Relaxed structures: Al3Tl on amorphous SiO2

The learned potential PET-MAD made the oxide and the electrode by melting and quenching. DFT then relaxed the atoms toward forces of 0.1 eV/Å.

A periodic stack of oxide and electrode (Al47O68Si34Tl15), relaxed in r2SCAN:
164
Lattice="10.5 0 0 0 10.5 0 0 0 25.3221" pbc="T T T"
Si 6.501 4.911 0.292
O 8.872 2.736 0.41
Si 3.717 5.997 0.391
O 2.873 4.63 0.681
Si 3.94 0.287 0.846
O 5.24 5.741 0.794
O 5.318 9.893 0.832
Si 0.217 7.212 0.9
O 9.099 7.357 0.933
O 7.915 10.07 0.916
O 0.525 5.626 0.988
O 2.695 9.788 1.063
O 0.814 2.959 1.258
O 7.628 5.11 1.442
O 3.215 7.164 1.362
Si 1.483 4.436 1.489
Si 9.81 2.499 1.705
O 3.964 1.414 2.022
Si 8.265 6.48 2.013
Si 2.543 8.476 1.989
O 0.957 8.094 2.062
O 9.688 0.948 2.249
Si 8.215 0.216 2.362
O 7.207 1.46 2.565
O 7.079 7.362 2.662
O 9.294 3.502 2.861
O 1.678 4.55 3.092
O 9.416 6.229 3.12
O 5.476 3.295 3.266
O 3.32 8.89 3.334
Si 4.292 2.12 3.46
O 7.943 9.658 3.574
Si 6.603 2.216 3.859
Si 7.185 8.252 4.015
O 2.925 2.549 4.217
O 5.358 1.254 4.414
Si 9.276 3.475 4.477
Si 1.753 3.67 4.452
O 5.665 8.352 4.585
Si 9.48 6.421 4.72
Si 4.006 8.409 4.732
O 7.877 2.64 4.806
O 0.306 2.928 4.809
O 3.256 6.973 5.009
O 8.262 7.495 5.025
O 9.113 4.904 5.232
O 0.477 6.819 5.195
Tl 0.823 10.152 5.35
O 2.082 4.715 5.627
O 3.579 9.49 5.831
Si 1.972 6.356 5.887
Tl 5.819 5.109 6.342
Al 3.538 9.552 7.61
Tl 9.22 1.274 7.95
Al 8.575 8.922 8.081
Al 6.207 10.146 8.146
Al 2.257 7.178 8.199
Al 5.272 7.447 8.197
Tl 5.026 2.425 8.316
Al 0.716 9.528 8.252
Al 7.916 6.361 8.412
Tl 2.062 1.671 8.48
Tl 10.487 4.359 8.451
Al 7.604 3.787 8.68
Al 3.905 5.055 8.789
Al 10.259 7.235 9.388
Al 4.553 10.34 10.2
Al 6.127 5.497 10.293
Al 6.908 8.271 10.277
Tl 7.296 1.56 10.523
Al 1.783 5.711 10.46
Al 3.983 7.518 10.572
Al 1.959 9.534 10.586
Al 9.457 9.647 10.684
Tl 0.116 2.386 10.968
Al 3.638 3.964 11.339
Al 2.965 1.394 11.89
Tl 8.784 5.54 12.052
Al 0.592 7.643 12.113
Al 6.161 3.976 12.553
Al 5.774 6.844 12.633
Al 4.012 9.288 12.648
Al 6.959 9.386 12.648
Al 2.947 6.292 12.921
Al 8.889 0.862 12.958
Al 5.63 1.28 13.024
Al 0.973 10.354 12.976
Tl 0.782 3.839 13.576
Al 9.401 8.787 13.866
Al 3.799 3.557 14.046
Al 7.892 2.92 14.403
Al 2.958 0.885 14.598
Al 0.663 6.824 14.835
Al 7.019 7.663 14.867
Al 2.922 8.435 14.89
Al 5.913 4.987 15.135
Al 5.295 9.848 15.124
Al 8.959 5.283 15.487
Al 3.223 5.777 15.803
Al 0.69 9.865 15.926
Al 5.641 1.984 16.003
Tl 10.328 2.144 16.223
Tl 7.932 0.058 16.301
Al 9.259 7.936 16.593
Al 0.942 4.729 16.683
Al 4.753 7.775 16.816
Al 7.435 3.599 17.046
Tl 3.075 2.736 17.123
Al 3.376 10.236 17.078
Al 6.991 6.368 17.206
Tl 1.722 7.761 18.044
Tl 9.341 5.376 18.704
O 7.39 9.986 19.509
O 9.293 1.363 19.784
O 1.681 1.669 19.953
O 6.503 7.133 20.013
O 4.287 2.395 20.216
O 6.848 2.151 20.268
Si 7.834 0.866 20.357
Si 6.939 8.658 20.401
O 1.358 5.465 20.531
Si 0.159 1.714 20.587
O 5.708 4.601 20.686
Si 5.624 2.986 20.935
Si 2.95 1.922 20.984
O 0 3.225 21.235
Si 6.362 5.992 21.232
O 8.125 8.464 21.547
O 5.922 9.356 21.509
Si 1.244 4.208 21.63
O 0.254 0.536 21.669
O 3.07 7.116 21.705
O 7.809 5.53 21.829
Si 1.581 6.533 21.785
O 2.491 3.213 21.868
O 7.875 0.481 21.966
O 3.307 0.683 21.961
O 0.615 7.785 22.107
O 5.5 6.761 22.384
O 5.46 2.705 22.547
Si 7.28 9.536 22.478
O 1.303 5.299 22.863
Si 4.101 7.398 22.922
Si 0.2 0.336 23.247
O 7.849 2.76 23.318
Si 8.414 5.605 23.338
O 3.939 8.972 23.354
Si 3.197 10.426 23.393
O 9.081 7.027 23.541
Si 10.29 8.045 23.488
O 9.718 9.578 23.569
O 1.626 10.296 23.736
O 9.52 4.471 23.773
O 10.301 1.777 23.865
Si 6.363 2.496 23.876
O 6.955 9.15 24.003
Si 9.202 2.927 24.16
O 3.642 6.498 24.185
O 7.13 5.562 24.293
O 6.419 1.029 24.493
O 3.767 0.832 24.635
O 0.725 7.77 24.784
O 6.004 3.442 25.146
Si 6.643 10.142 25.255

A periodic stack of oxide and electrode (Al47O68Si34Tl15), relaxed in r2SCAN:
164
Lattice="10.5 0 0 0 10.5 0 0 0 27.115" pbc="T T T"
O 2.641 7.312 0.006
Si 7.63 8.846 0.03
O 7.023 7.357 0.192
O 5.378 5.255 0.473
Si 3.69 8.39 0.589
Si 5.287 3.693 0.885
O 9.496 3.876 0.929
O 6.821 3.179 0.973
Si 0.398 4.709 1.054
Si 6.009 6.574 1.166
O 1.712 3.802 1.345
O 7.492 9.71 1.389
O 4.793 7.594 1.47
O 2.997 9.462 1.566
Si 8.271 3.127 1.703
O 8.677 1.577 1.823
O 2.554 1.498 2.119
O 4.325 3.556 2.194
Si 2.763 3.082 2.34
O 0.198 5.715 2.303
Si 8.311 0.131 2.431
O 6.857 6.119 2.473
Si 2.817 0.033 2.741
O 9.678 9.872 2.792
O 8.007 3.812 3.16
O 4.098 0.19 3.727
O 7.415 0.357 3.749
Si 7.54 5.276 3.677
O 1.625 10.017 3.685
Si 10.458 6.213 3.815
O 2.424 3.486 3.865
O 0.297 7.769 3.874
Si 0.189 9.353 3.93
O 8.892 5.992 4.224
O 5.096 7.467 4.45
O 6.368 5.148 4.824
O 1.026 5.501 4.809
O 0.31 1.802 4.955
Si 2.258 4.507 5.096
Si 7.087 0.291 5.321
Si 4.193 0.42 5.329
O 3.684 5.277 5.34
Si 5.094 6.039 5.264
O 10.155 9.775 5.405
O 5.675 1.074 5.58
O 6.822 9.209 5.706
Si 5.425 8.397 5.779
O 2.927 1.241 5.892
Si 9.961 0.782 5.97
O 4.232 9.446 6.04
O 8.349 0.948 6.134
Si 1.501 1.991 6.118
O 1.867 3.554 6.361
O 5.393 6.951 6.694
O 0.51 1.19 7.202
Tl 9.74 6.725 7.668
Tl 8.164 3.951 7.762
Tl 2.007 8.253 7.91
Tl 5.618 1.796 8.703
Al 5.304 6.82 8.658
Al 6.001 9.127 9.509
Tl 9.013 9.277 9.517
Al 5.916 4.505 9.755
Al 7.779 6.587 9.836
Tl 3.013 4.925 9.944
Al 9.981 4.749 10.275
Al 3.554 8.217 10.319
Al 8.208 2.688 10.443
Al 1.368 9.936 10.39
Tl 1.373 2.374 10.541
Al 0.913 7.03 10.465
Al 4.028 0.446 10.727
Al 6.963 0.402 11.165
Al 5.49 6.608 11.421
Al 9.682 0.656 11.608
Al 5.449 2.753 11.795
Al 7.81 4.896 12.024
Tl 7.593 8.148 12.459
Al 3.015 6.736 12.603
Al 0.219 8.557 12.583
Al 2.9 9.543 12.824
Al 0.228 5.746 12.856
Al 7.798 2.13 13.264
Tl 2.701 3.702 13.289
Al 5.573 10.346 13.501
Tl 5.703 5.34 13.992
Al 9.099 10.164 14.223
Tl 0.176 2.052 14.313
Al 5.317 2.334 14.542
Al 4.359 8.105 14.594
Al 2.991 0.992 14.724
Tl 8.902 4.56 14.763
Al 9.63 7.474 14.88
Al 1.95 6.413 14.993
Al 1.262 9.396 14.966
Al 7.088 8.535 15.399
Al 7.421 1.053 15.798
Al 3.536 4.06 16.109
Al 5.002 10.323 16.359
Al 5.304 6.466 16.589
Al 6.332 3.78 16.671
Al 3.237 8.251 17.067
Al 0.563 8.014 17.262
Al 2.027 0.178 17.531
Tl 1.016 2.89 17.533
Al 8.643 2.593 17.705
Tl 9.512 5.628 17.687
Al 2.059 5.755 17.776
Tl 9.413 10.207 17.847
Al 4.158 2.006 18.073
Al 6.852 8.463 18.148
Al 6.63 0.643 18.493
Al 4.248 4.587 18.744
Al 6.862 5.808 18.655
Al 4.293 9.835 18.986
Al 4.447 7.171 19.175
Al 6.468 3.138 19.278
O 0.201 7.68 20.165
O 1.04 2.252 20.751
O 0.56 5.02 20.921
O 1.794 10.018 21.107
Si 0.762 8.749 21.314
Si 0.078 6.503 21.354
Si 0.455 3.537 21.597
Si 1.707 1.069 21.693
O 9.414 3.227 21.896
O 9.904 9.408 21.912
O 9.1 6.367 22.017
O 3.054 1.81 22.266
O 1.08 7.441 22.312
O 6.866 3.071 22.539
O 3.933 7.145 22.618
O 6.74 7.501 22.686
O 8.517 0.857 22.781
Si 8.361 2.445 22.817
O 0.689 0.91 22.967
O 1.311 3.622 22.983
O 3.734 4.5 22.99
Si 9.849 0.006 23.085
Si 2.845 3.145 23.218
Si 8.047 6.679 23.209
Si 5.298 7.636 23.415
Si 3.685 5.943 23.751
O 7.433 5.352 23.878
Si 7 3.829 24.014
O 5.167 9.131 23.991
O 8.365 2.978 24.386
O 8.791 7.475 24.392
O 9.853 9.863 24.546
O 5.041 6.454 24.563
O 3.203 2.665 24.718
O 2.455 5.945 24.804
O 5.721 3.534 24.919
O 5.13 0.929 25.189
Si 9.77 8.42 25.253
Si 4.637 2.434 25.417
O 0.725 7.775 25.406
Si 5.363 9.858 25.416
Si 1.648 6.624 26.044
O 6.868 9.626 25.953
O 4.336 9.231 26.488
O 9.176 8.667 26.736
O 0.718 5.53 26.809
O 4.472 2.754 26.978

A periodic stack of oxide and electrode (Al47O68Si34Tl15), relaxed in r2SCAN:
164
Lattice="10.5 0 0 0 10.5 0 0 0 28.1374" pbc="T T T"
O 5.284 1.9 0.159
O 8.306 8.825 0.589
Si 9.734 8.057 0.812
O 3.171 0.744 1.145
Si 6.867 9.322 1.132
O 0.109 9.191 1.511
O 6.71 0.361 1.745
Si 5.883 1.754 1.651
O 9.956 6.708 1.73
O 6.498 3.191 2.205
O 6.603 8.174 2.214
O 1.041 0.847 2.384
O 2.06 6.48 2.416
O 4.218 4.803 2.513
Si 2.646 1.145 2.65
O 4.579 2.025 2.723
Si 0.506 6.098 2.832
Si 0.072 10.161 2.769
O 0.455 4.479 2.992
Si 5.127 3.584 3.077
Si 3.436 6.085 3.196
O 9.113 0.246 3.255
O 2.26 2.597 3.357
O 4.506 7.285 3.363
Si 6.027 7.776 3.633
O 3.199 10.495 3.692
Si 0.887 3.252 3.979
O 0.653 9.348 4.037
O 10.006 2.443 4.306
O 0.082 6.66 4.292
O 6.916 6.652 4.418
O 6.187 9.119 4.533
Si 9.044 1.163 4.619
O 5.349 3.864 4.632
O 2.955 5.746 4.686
O 7.496 1.537 5.045
Si 3.494 10.457 5.288
O 4.622 1.148 5.44
O 1.453 3.701 5.442
Si 0.574 9.762 5.595
O 9.81 0.287 5.785
Si 2.344 4.949 5.941
Si 10.464 6.81 5.894
Si 6.15 1.383 6.021
Si 7.263 6.528 6.02
O 1.998 10.483 5.983
Si 5.854 9.129 6.132
O 4.213 9.185 6.06
Si 5.301 4.127 6.244
O 8.886 6.445 6.269
O 0.279 8.351 6.347
O 6.407 5.267 6.58
O 1.174 5.924 6.597
O 3.748 4.476 6.704
O 6.586 7.832 6.759
O 6.426 10.486 6.823
O 5.921 2.751 6.875
Tl 8.572 1.839 8.803
Tl 3.025 7.489 8.819
Tl 1.426 1.243 8.969
Tl 9.908 8.767 9.238
Al 0.789 5.521 10.118
Al 2.887 3.834 10.4
Al 3.914 1.047 10.51
Al 5.553 3.359 10.708
Al 0.032 3.12 10.81
Tl 8.356 5.281 10.834
Al 1.923 9.331 11.033
Tl 6.51 0.418 11.123
Al 5.365 6.033 11.073
Al 9.731 0.36 11.282
Tl 7.534 8.129 11.31
Al 4.583 8.694 11.284
Al 2.706 6.594 11.688
Al 8.005 2.651 11.799
Al 10.418 7.45 11.828
Al 1.815 1.394 12.055
Al 1.634 4.245 12.841
Al 3.998 2.632 12.956
Al 5.925 4.462 13.317
Al 0.68 9.738 13.538
Al 10.341 2.292 13.605
Al 3.293 8.776 13.718
Al 8.446 0.111 13.801
Al 1.338 6.82 14.085
Tl 5.993 7.535 14.362
Al 7.898 2.874 14.459
Al 9.847 4.914 14.488
Tl 5.91 0.019 14.94
Al 3.292 4.536 15.012
Tl 9.043 7.869 14.955
Tl 2.929 0.832 15.182
Al 5.391 2.848 15.475
Al 7.266 5.296 15.53
Al 10.214 0.612 15.778
Al 1.065 3.082 15.919
Al 3.545 7.076 15.851
Al 1.363 8.819 16.029
Al 1.079 5.836 16.579
Al 7.708 1.772 16.869
Al 9.348 4.476 17.238
Al 3.422 2.781 17.416
Al 3.231 10.052 18.032
Al 5.922 10.459 18.014
Tl 8.043 8.461 18.135
Al 10.193 1.925 18.159
Al 5.073 7.886 18.221
Al 5.9 3.195 18.34
Al 4.153 5.373 18.251
Al 6.977 5.723 18.279
Al 2.351 7.482 18.446
Al 0.331 9.588 18.451
Al 8.056 0.737 19.416
Al 8.314 3.465 19.448
Tl 1.587 4.168 19.389
Tl 10.143 6.497 19.4
Al 1.767 1.278 19.569
Al 4.379 1.523 19.639
Si 0.655 9.381 20.9
O 8.14 0.261 21.101
O 0.976 0.58 21.267
O 7.373 8.248 21.584
O 2.03 8.784 21.571
Tl 6.532 2.533 21.711
O 9.932 9.019 21.954
Si 8.372 9.491 22.03
O 5.756 6.081 22.15
O 3.18 6.482 22.051
O 4.724 8.537 22.104
Si 6.096 7.676 22.391
Si 3.174 8.071 22.408
O 1.606 2.707 22.518
O 3.855 4.083 22.741
Si 1.083 1.204 22.765
Si 4.333 5.627 22.811
Si 2.462 3.679 23.484
O 7.991 9.849 23.577
O 10.255 1.049 23.731
O 1.986 0.321 23.832
O 1.57 4.98 23.884
O 6.451 7.803 23.974
O 2.911 8.169 24.02
O 4.386 6.05 24.389
Si 7.305 8.947 24.725
Si 0.704 0.305 24.894
O 2.776 2.892 24.857
O 10.447 6.572 25.221
Si 3.541 7.204 25.169
Si 1.182 5.525 25.375
O 0.295 9.342 25.424
O 8.438 8.244 25.636
O 6.295 9.823 25.64
Si 10.004 7.987 25.908
O 2.393 6.412 25.996
O 0.926 1.399 26.084
Si 1.841 2.755 26.181
O 4.379 8.084 26.218
O 0.989 4.158 26.281
Si 5.098 9.454 26.671
O 4.01 0.16 26.806
O 2.857 2.533 27.41
O 10.278 7.744 27.476
Si 3.799 1.324 27.921
O 5.756 9.212 28.12
